Relaxed surfaces of YHf3Ir2 (Pmc21)

Miller indices refer to the conventional cell with roughly a = 4.5 Å, b = 8.3 Å, c = 6.8 Å. A slab's termination, or an adsorbate's site, needn't be the most stable one. Unless it was free, the lattice is the bulk crystal's, which may come from another functional.

A (010) slab (12 Hf, 8 Ir and 4 Y atoms), relaxed in r2SCAN:
24
Lattice="4.5271 0 0 0 6.7534 0 0 0 30.5209" pbc="T T F"
Y 0 3.183 7.603
Ir 2.264 1.618 8.632
Hf 2.264 5.739 8.59
Hf 0 0.884 9.838
Ir 0 4.963 9.828
Hf 2.264 3.287 10.554
Hf 2.264 6.639 11.774
Ir 0 1.664 12.431
Hf 0 4.32 12.521
Hf 2.264 2.35 13.792
Ir 2.264 4.977 13.85
Y 0 0.026 14.679
Y 0 3.403 15.842
Ir 2.264 1.6 16.671
Hf 2.264 5.727 16.729
Hf 0 0.943 18
Ir 0 5.04 18.09
Hf 2.264 3.262 18.746
Hf 2.264 6.664 19.967
Ir 0 1.587 20.692
Hf 0 4.261 20.683
Hf 2.264 2.363 21.931
Ir 2.264 4.995 21.889
Y 0 6.56 22.918

A (121) slab (24 Hf, 16 Ir and 8 Y atoms), relaxed in r2SCAN with the first 24 atoms held:
48
Lattice="8.1304 0 0 -3.0889 11.127 0 0 0 25.3774" pbc="T T F"
Ir 1.082 5.29 10.421
Hf 0.1 10.438 10.553
Ir -1.723 8.411 10.733
Y 5.324 1.706 10.993
Hf 3.666 7.338 10.952
Hf 0.385 2.753 11.158
Hf 3.279 4.219 11.437
Hf 6.471 5.164 11.51
Y 5.04 10.693 11.581
Ir 2.287 9.506 11.686
Hf 0.474 7.492 11.888
Ir 2.571 1.704 12.185
Ir 6.692 2.748 13.193
Hf 5.71 7.897 13.324
Ir 3.887 5.87 13.504
Hf 1.145 4.797 13.724
Y -0.286 10.292 13.764
Hf 5.994 0.212 13.929
Hf 0.758 1.677 14.208
Hf 3.95 2.623 14.281
Y 2.519 8.151 14.353
Ir -0.234 6.964 14.457
Hf 6.084 4.95 14.659
Ir 5.092 10.29 14.956
Hf 5.662 1.849 7.782
Y -0.176 4.184 8.162
Ir 0.778 10.921 8.168
Ir 3.807 7.8 8.326
Hf 3.051 5.296 8.424
Hf -2.011 9.843 8.36
Y 2.438 2.045 8.732
Hf 6.049 6.63 8.808
Hf 1.003 7.657 8.891
Ir 7.803 1.01 9.031
Hf 2.983 10.098 9.153
Ir 5.143 4.117 9.367
Ir 4.166 0.289 15.983
Hf 3.201 5.287 16.08
Hf 6.838 2.271 16.336
Ir 1.532 3.123 16.26
Hf 0.294 8.785 16.546
Y 5.312 7.705 16.738
Hf 1.41 0.303 16.844
Hf 3.2 10.282 16.946
Ir 5.456 4.362 17.063
Ir 2.479 7.687 17.197
Y 0.121 5.406 17.299
Hf 3.754 2.406 17.514

A (112) slab (24 Hf, 16 Ir and 8 Y atoms), relaxed in r2SCAN with the first 20 atoms held:
48
Lattice="9.3671 0 0 -4.3759 10.4134 0 0 0 24.9974" pbc="T T F"
Hf 0.212 7.813 10.83
Ir 7.053 2.162 11.325
Ir 2.49 2.17 11.42
Hf 1.959 5.071 11.549
Hf 4.779 3.606 11.682
Y 4.475 10.198 11.66
Hf 5.22 0.316 11.933
Hf 4.796 6.857 11.867
Y -1.671 5.425 12.03
Ir 2.501 8.3 12.207
Ir -2.062 8.395 12.199
Hf 0.195 2.734 12.791
Hf 2.4 0.417 13.401
Ir 4.865 5.179 13.896
Ir 0.302 5.187 13.99
Hf -0.229 8.088 14.119
Y 6.663 2.801 14.23
Hf 2.591 6.623 14.252
Hf 2.608 9.874 14.438
Hf 3.032 3.332 14.503
Hf 0.528 7.321 7.823
Hf 2.592 4.883 8.402
Y -2.764 7.31 8.923
Ir 4.862 9.746 8.984
Hf 6.945 0.618 9.114
Ir 0.234 9.706 9.051
Hf 4.162 2.001 9.194
Y 0.55 2.407 9.276
Hf 6.941 3.836 9.309
Ir 0.241 5.436 9.524
Hf 3.083 7.798 9.499
Ir 4.732 5.38 9.736
Hf -2.036 10.127 10.253
Ir 4.683 0.859 14.76
Ir 0.144 0.975 14.857
Y 5.519 8.462 14.893
Hf -2.085 5.686 15.332
Hf 0.121 3.403 15.952
Ir 2.571 8.119 16.391
Ir -1.45 7.962 16.456
Hf 2.15 0.925 16.56
Hf 0.668 6.396 16.774
Hf 0.456 9.667 16.844
Y 4.384 5.741 16.936
Hf 4.848 2.345 17.019
Ir 2.505 3.557 17.028
Ir 7.1 3.718 17.038
Y 7.79 0.832 17.237

A (100) slab (18 Hf, 12 Ir and 6 Y atoms), relaxed in r2SCAN with the first 12 atoms held:
36
Lattice="6.7534 0 0 0 8.2004 0 0 0 26.6178" pbc="T T F"
Ir 1.578 1.394 12.177
Hf 5.699 1.473 12.177
Hf 3.238 3.487 12.177
Hf 6.614 4.713 12.177
Hf 2.322 6.728 12.177
Ir 4.954 6.807 12.177
Y 3.375 0.59 14.441
Hf 0.913 2.742 14.441
Ir 5.021 2.845 14.441
Ir 1.645 5.356 14.441
Hf 4.29 5.459 14.441
Y 6.751 7.61 14.441
Hf 5.774 1.458 7.595
Hf 2.397 6.742 7.595
Ir 1.614 1.299 7.881
Hf 3.241 3.49 7.936
Hf 6.618 4.711 7.936
Ir 4.991 6.902 7.881
Ir 5.056 2.818 9.827
Ir 1.68 5.382 9.827
Y 3.445 0.529 9.865
Hf 0.94 2.696 9.933
Hf 4.317 5.504 9.933
Y 0.068 7.672 9.865
Hf 5.687 1.443 16.688
Hf 3.142 3.536 16.733
Hf 6.519 4.664 16.733
Hf 2.31 6.758 16.688
Ir 1.559 1.387 16.808
Ir 4.935 6.814 16.808
Ir 5.002 2.956 18.584
Ir 1.626 5.245 18.584
Y 3.397 0.609 18.982
Hf 0.824 2.775 18.963
Hf 4.201 5.425 18.963
Y 0.02 7.591 18.982

A (110) slab (18 Hf, 12 Ir and 6 Y atoms), relaxed in r2SCAN:
36
Lattice="6.7534 0 0 0 9.3671 0 0 0 26.6195" pbc="T T F"
Y 3.821 2.709 7.721
Hf 6.253 7.354 8.059
Hf 2.064 9.268 8.641
Hf 1.185 4.601 8.717
Ir 4.746 9.332 8.901
Ir 5.3 4.767 9.031
Ir 1.819 2.31 9.924
Hf 5.958 2.334 9.96
Ir 1.396 6.92 9.956
Hf 3.991 6.983 9.974
Hf 3.397 4.107 11.085
Y 6.636 8.852 11.17
Hf 6.462 5.229 11.477
Y 3.398 0.509 11.559
Hf 0.983 2.437 12.622
Ir 5.136 2.531 12.588
Hf 2.23 6.925 12.598
Ir 4.831 7.045 12.611
Ir 1.454 0.134 14.009
Hf 5.606 0.254 14.021
Ir 1.759 4.648 14.032
Hf 4.359 4.742 13.997
Hf 3.085 1.95 15.142
Y 0.021 6.67 15.061
Y 3.259 7.694 15.45
Hf 0.02 3.073 15.534
Hf 0.614 0.196 16.646
Ir 4.773 0.259 16.663
Hf 2.581 4.845 16.66
Ir 5.195 4.87 16.696
Ir 1.923 2.412 17.589
Ir 1.37 7.214 17.718
Hf 4.562 2.578 17.902
Hf 5.441 7.278 17.979
Hf 2.876 9.192 18.56
Y 0.444 4.47 18.898

A (011) slab (12 Hf, 8 Ir and 4 Y atoms), relaxed in r2SCAN with the first 12 atoms held:
24
Lattice="4.5271 0 0 0 10.6234 0 0 0 24.0321" pbc="T T F"
Hf 0 0.55 9.757
Ir 2.264 6.257 10.293
Hf 0 4.794 10.636
Hf 2.264 2.604 11.078
Ir 2.264 10.556 11.127
Y 0 8.02 11.169
Ir 0 3.241 12.863
Hf 2.264 5.696 12.905
Y 0 0.454 13.025
Hf 2.264 8.816 13.524
Ir 0 7.326 13.873
Hf 2.264 2.613 14.258
Y 0 6.844 7.675
Ir 0 9.61 7.825
Hf 2.264 1.444 7.922
Hf 2.264 4.462 8.382
Ir 0 2.986 8.606
Hf 2.264 8.938 9.015
Hf 0 4.789 15.01
Ir 2.264 0.008 15.447
Hf 0 9.163 15.797
Hf 2.264 6.851 15.902
Ir 2.264 4.245 16.213
Y 0 1.715 16.533

A (111) slab (36 Hf, 24 Ir and 12 Y atoms), relaxed in r2SCAN with the first 26 atoms held:
72
Lattice="9.3671 0 0 -4.3759 15.661 0 0 0 25.5544" pbc="T T F"
Hf 4.147 2.882 11.068
Hf 1.959 10.713 11.068
Hf 2.4 5.708 11.29
Hf 0.212 13.538 11.29
Hf 2.383 0.267 11.474
Hf 0.195 8.097 11.474
Y 0.517 3.058 11.639
Y -1.671 10.889 11.639
Hf 6.984 4.464 11.955
Hf 4.796 12.295 11.955
Ir 4.689 5.716 12.75
Ir 2.501 13.547 12.75
Ir 0.126 5.808 12.773
Ir -2.062 13.638 12.773
Y 6.663 7.688 12.856
Y 4.475 15.518 12.856
Hf 5.22 0.27 13.288
Ir 7.053 2.214 13.32
Hf 3.032 8.1 13.288
Ir 4.865 10.044 13.32
Ir 2.49 2.19 13.412
Ir 0.302 10.02 13.412
Hf 4.779 3.46 14.131
Hf 2.591 11.291 14.131
Hf 1.959 4.888 14.486
Hf -0.229 12.719 14.486
Hf 4.705 3.7 8.019
Hf 6.221 0.856 8.074
Hf 0.363 13.876 8.098
Y 2.743 1.09 8.157
Hf 2.651 6.192 8.233
Y 0.243 8.829 8.201
Hf 2.649 10.76 8.277
Hf -2.391 10.467 8.54
Hf -0.213 2.523 8.551
Ir 2.329 3.845 9.316
Y -0.554 5.739 9.32
Ir 0.167 11.632 9.282
Y -2.737 13.656 9.282
Ir 6.859 3.705 9.444
Ir 4.74 11.651 9.409
Hf 3.076 13.892 9.756
Ir -0.087 0.318 9.854
Hf 5.335 6.141 9.89
Ir -2.188 8.226 9.936
Ir 2.351 8.2 9.911
Ir 4.631 0.167 9.985
Hf 4.759 9.298 10.624
Hf 7.038 1.429 10.78
Hf -2.036 15.532 14.583
Hf 0.145 7.695 14.699
Hf -2.028 10.093 14.848
Hf 0.078 2.21 14.873
Y 5.499 12.794 15.192
Y 7.716 5.031 15.346
Hf 4.783 6.51 15.356
Hf 2.6 14.351 15.4
Ir 2.5 7.803 15.923
Ir 7.159 7.8 15.926
Ir -4.228 15.519 16.006
Ir 0.144 15.439 16.16
Hf 2.879 2.355 16.434
Y 4.51 9.664 16.525
Hf 0.76 10.18 16.47
Y 6.527 1.8 16.557
Ir 0.754 3.928 16.643
Ir 4.647 4.235 16.578
Ir 2.618 11.985 16.586
Ir -1.463 12.018 16.702
Hf 2.5 5.668 17.388
Hf -2.134 14.63 17.417
Hf 0.602 13.293 17.567

A (121) slab (48 Hf, 32 Ir and 16 Y atoms), relaxed in r2SCAN with the first 38 atoms held:
96
Lattice="11.5478 0 0 4.3496 15.6683 0 0 0 26.3855" pbc="T T F"
Ir 8.757 2.268 11.429
Ir 10.932 10.102 11.429
Hf 2.433 1.836 11.561
Hf 4.608 9.671 11.561
Ir 12.515 4.135 11.741
Ir 14.69 11.97 11.741
Y 6.345 6.973 12.001
Hf 12.215 7.065 11.96
Y 8.519 14.807 12.001
Hf 14.39 14.899 11.96
Hf 6.5 3.618 12.166
Hf 8.674 11.453 12.166
Hf 7.137 0.437 12.445
Hf 9.312 8.272 12.445
Hf 9.37 4.943 12.518
Hf 11.544 12.778 12.518
Y 3.532 4.843 12.589
Y 5.707 12.677 12.589
Ir 3.124 7.813 12.694
Ir 5.299 15.648 12.694
Hf 11.042 2.264 12.896
Hf 13.217 10.099 12.896
Ir 4.904 1.792 13.193
Ir 7.079 9.626 13.193
Ir 6.983 5.376 14.201
Ir 9.157 13.211 14.201
Hf 12.206 4.945 14.332
Hf 14.381 12.779 14.332
Ir 10.741 7.244 14.512
Ir 12.915 15.078 14.512
Hf 8.265 2.339 14.732
Hf 10.44 10.173 14.732
Y 2.395 2.248 14.773
Y 4.57 10.082 14.773
Hf 4.725 6.727 14.937
Hf 6.9 14.561 14.937
Hf 5.363 3.546 15.217
Hf 7.537 11.38 15.217
Ir 11.324 3.427 8.025
Hf 6.382 6.551 8.812
Hf 8.57 14.472 8.789
Y 8.243 3.777 9.113
Ir 12.632 7.122 9.149
Ir 2.734 1.064 9.161
Ir 4.862 8.851 9.19
Y 10.185 11.648 9.174
Hf 2.212 3.872 9.251
Ir 14.816 14.584 9.342
Hf 8.29 0.378 9.449
Hf 4.593 11.866 9.369
Hf 10.378 8.302 9.455
Y 5.3 1.856 9.697
Y 7.403 9.672 9.732
Hf 10.996 5.183 9.754
Hf 13.064 12.8 9.822
Hf 11.166 1.806 9.868
Hf 13.28 9.592 9.888
Ir 4.993 4.768 10.043
Ir 7.185 12.607 10.033
Hf 3.476 6.933 10.154
Hf 5.696 14.818 10.158
Ir 8.709 6.527 10.387
Ir 10.896 14.354 10.377
Hf 5.432 0.239 15.337
Y 11.127 0.088 15.411
Y 13.286 7.916 15.41
Hf 7.619 8.084 15.353
Ir 10.697 3.024 15.546
Ir 12.902 10.904 15.525
Hf 9.292 5.341 15.647
Hf 11.47 13.175 15.646
Ir 3.143 4.914 16.07
Ir 5.298 12.774 16.103
Ir 3.078 0.641 17.006
Ir 5.307 8.454 16.994
Hf 8.142 0.24 17.067
Hf 10.378 8.046 17.093
Ir 6.484 2.353 17.282
Hf 6.487 5.382 17.31
Ir 8.727 10.217 17.252
Hf 8.71 13.149 17.319
Hf 0.803 2.115 17.528
Hf 2.984 9.904 17.575
Y 14.297 13.128 17.675
Y 12.142 5.338 17.78
Hf 3.877 3.255 17.898
Hf 6.062 11.087 17.893
Ir 8.868 6.119 18.05
Hf 3.644 6.732 17.988
Ir 11.085 13.954 18.048
Hf 5.998 14.475 17.997
Y 9.085 3.237 18.244
Ir 12.875 8.106 18.238
Y 11.326 10.984 18.308
Hf 5.226 0.384 18.543
Hf 7.449 8.274 18.545

A (120) slab (24 Hf, 16 Ir and 8 Y atoms), relaxed in r2SCAN:
48
Lattice="6.7534 0 0 0 12.2158 0 0 0 26.5478" pbc="T T F"
Hf 1.534 8.506 7.794
Hf 6.414 11.566 7.974
Y 6.745 3.015 8.099
Hf 5.72 6.304 8.339
Ir 5.778 8.953 8.312
Ir 1.551 5.98 8.425
Y 3.385 3.783 8.98
Hf 2.185 0.736 9.125
Ir 4.847 0.828 9.379
Ir 1.452 10.292 9.657
Hf 4.092 10.368 9.701
Hf 3.22 7.261 10.078
Hf 6.509 8.222 10.731
Hf 0.849 5.182 10.765
Ir 4.97 5.33 10.781
Ir 1.593 2.591 11.135
Hf 5.687 2.714 11.235
Y 6.638 11.826 11.361
Y 3.365 0.408 12.118
Hf 2.224 9.548 12.202
Ir 4.812 9.623 12.287
Hf 3.229 4.023 12.746
Ir 1.649 6.909 12.746
Hf 4.301 7.003 12.891
Hf 0.924 1.857 13.657
Ir 5.026 1.951 13.802
Hf 6.605 4.838 13.802
Ir 1.435 11.453 14.261
Hf 5.601 11.528 14.346
Y 6.742 8.452 14.43
Y 3.261 9.251 15.187
Hf 2.31 6.147 15.313
Ir 4.97 6.269 15.413
Hf 3.132 0.638 15.816
Ir 1.593 3.53 15.767
Hf 4.226 3.678 15.783
Hf 6.597 1.6 16.47
Hf 0.716 10.708 16.847
Ir 4.828 10.784 16.89
Ir 1.47 8.033 17.169
Hf 5.561 8.124 17.423
Y 0.008 5.077 17.568
Ir 4.928 2.88 18.123
Hf 2.344 2.557 18.209
Ir 2.402 12.123 18.236
Y 3.368 5.846 18.449
Hf 3.037 9.51 18.574
Hf 4.91 0.355 18.754

A (122) slab (30 Hf, 20 Ir and 10 Y atoms), relaxed in r2SCAN with the first 24 atoms held:
60
Lattice="10.6234 0 0 4.2933 10.4478 0 0 0 26.8799" pbc="T T F"
Ir 7.382 0.269 11.292
Y 10.169 0.188 11.433
Hf 12.303 8.059 11.372
Hf 5.829 5.303 11.621
Y 2.603 5.037 12.083
Ir 7.59 10.213 12.168
Hf 4.927 2.21 12.458
Ir 4.366 7.436 12.453
Hf 1.807 1.901 12.995
Hf 8.02 7.045 13.133
Hf 10.073 9.665 13.118
Ir 10.691 7.02 13.176
Hf 8.01 1.534 13.631
Ir 7.382 4.192 13.551
Y 10.169 4.111 13.692
Hf 5.829 9.227 13.88
Y 13.227 8.961 14.342
Ir 3.297 3.688 14.427
Ir 10.696 0.912 14.712
Hf 4.927 6.133 14.717
Hf 12.431 5.824 15.254
Hf 3.726 0.52 15.392
Ir 6.398 0.496 15.435
Hf 5.78 3.141 15.377
Hf 9.271 4.862 8.314
Ir 7.74 2.268 8.373
Hf 10.242 1.895 8.543
Hf 6.147 4.34 8.567
Hf 12.36 9.786 8.828
Ir 4.348 9.735 8.936
Y 3.766 6.874 9.034
Hf 12.283 4.211 9.064
Ir 11.536 6.85 9.217
Hf 5.659 1.249 9.575
Y 2.545 1.059 9.736
Ir 7.595 6.226 9.859
Ir 4.317 3.533 10.179
Hf 9.263 8.544 10.179
Hf 6.129 8.383 10.716
Hf 8.086 3.081 10.833
Ir 10.813 3.082 10.883
Hf 10.057 5.691 10.992
Ir 7.242 8.039 15.815
Hf 7.973 5.456 15.878
Y 10.083 7.998 15.989
Hf 1.447 2.738 16.102
Ir 3.28 7.565 16.657
Y 8.873 2.497 16.93
Ir 10.609 4.958 16.918
Hf 5.025 10.077 16.896
Hf 3.726 4.344 17.389
Hf 12.384 9.759 17.356
Ir 6.314 4.378 17.603
Ir 2.946 1.352 17.711
Hf 5.686 6.998 17.723
Hf 7.823 9.247 18.133
Y 5.681 1.444 18.291
Hf 12.141 6.658 18.304
Ir 10.415 8.667 18.684
Y 8.849 6.13 18.873
